Relaxed crystal structures

Ac2PtAg (Pmc21), relaxed in r2SCAN:
{"group": "Pmc2_1", "cell": {"a": 4.828, "b": 6.159, "c": 7.946}, "sites": [["Ac", "2a", 0, 0.1232, 0], ["Ac", "2b", 0.5, 0.4003, 0.3716], ["Pt", "2a", 0, 0.3913, 0.6425], ["Ag", "2b", 0.5, 0.1049, 0.72]]}

Ac2PtAs (R-3m), relaxed in r2SCAN:
{"group": "R-3m", "cell": {"a": 4.424, "c": 22.385}, "sites": [["Ac", "6c", 0, 0, 0.2474], ["Pt", "3b", 0, 0, 0.5], ["As", "3a", 0, 0, 0]]}

Ac2PtAs (P4/mmm), relaxed in r2SCAN:
{"group": "P4/mmm", "cell": {"a": 4.485, "c": 6.323}, "sites": [["Pt", "1a", 0, 0, 0], ["As", "1d", 0.5, 0.5, 0.5], ["Ac", "1c", 0.5, 0.5, 0], ["Ac", "1b", 0, 0, 0.5]]}

Ac2SbTe (R-3m), relaxed in r2SCAN:
{"group": "R-3m", "cell": {"a": 4.781, "c": 23.399}, "sites": [["Ac", "6c", 0, 0, 0.2534], ["Te", "3b", 0, 0, 0.5], ["Sb", "3a", 0, 0, 0]]}

Ac2PbTe (R-3m), relaxed in r2SCAN:
{"group": "R-3m", "cell": {"a": 4.857, "c": 23.627}, "sites": [["Ac", "6c", 0, 0, 0.2548], ["Te", "3b", 0, 0, 0.5], ["Pb", "3a", 0, 0, 0]]}

Ac2BiAs (P4/mmm), relaxed in r2SCAN:
{"group": "P4/mmm", "cell": {"a": 4.728, "c": 6.69}, "sites": [["Bi", "1a", 0, 0, 0], ["As", "1d", 0.5, 0.5, 0.5], ["Ac", "1c", 0.5, 0.5, 0], ["Ac", "1b", 0, 0, 0.5]]}

Ac2PbSb (R-3m), relaxed in r2SCAN:
{"group": "R-3m", "cell": {"a": 4.715, "c": 25.011}, "sites": [["Ac", "6c", 0, 0, 0.2465], ["Sb", "3b", 0, 0, 0.5], ["Pb", "3a", 0, 0, 0]]}

Ac2SbTe (P4/mmm), relaxed in r2SCAN:
{"group": "P4/mmm", "cell": {"a": 4.775, "c": 6.745}, "sites": [["Sb", "1a", 0, 0, 0], ["Te", "1d", 0.5, 0.5, 0.5], ["Ac", "1c", 0.5, 0.5, 0], ["Ac", "1b", 0, 0, 0.5]]}

Ac2AsTe (R-3m), relaxed in PBEsol:
{"group": "R-3m", "cell": {"a": 4.539, "c": 22.854}, "sites": [["Ac", "6c", 0, 0, 0.2584], ["Te", "3b", 0, 0, 0.5], ["As", "3a", 0, 0, 0]]}

Ac2SbTe (I41/amd), relaxed in PBEsol:
{"group": "I4_1/amd", "origin": 1, "cell": {"a": 6.645, "c": 13.321}, "sites": [["Sb", "4a", 0, 0, 0], ["Te", "4b", 0, 0, 0.5], ["Ac", "8e", 0, 0, 0.2464]]}

Ac2SnTe (R-3m), relaxed in r2SCAN:
{"group": "R-3m", "cell": {"a": 4.836, "c": 23.634}, "sites": [["Ac", "6c", 0, 0, 0.2553], ["Te", "3b", 0, 0, 0.5], ["Sn", "3a", 0, 0, 0]]}

Ac2BiTe (I41/amd), relaxed in r2SCAN:
{"group": "I4_1/amd", "origin": 1, "cell": {"a": 6.801, "c": 13.633}, "sites": [["Bi", "4a", 0, 0, 0], ["Te", "4b", 0, 0, 0.5], ["Ac", "8e", 0, 0, 0.2483]]}

Ac2BiTe (Fd-3m), relaxed in r2SCAN:
{"group": "Fd-3m", "origin": 2, "cell": {"a": 13.617}, "sites": [["Bi", "16c", 0, 0, 0], ["Te", "16d", 0.5, 0.5, 0.5], ["Ac", "32e", 0.2489, 0.2489, 0.2489]]}
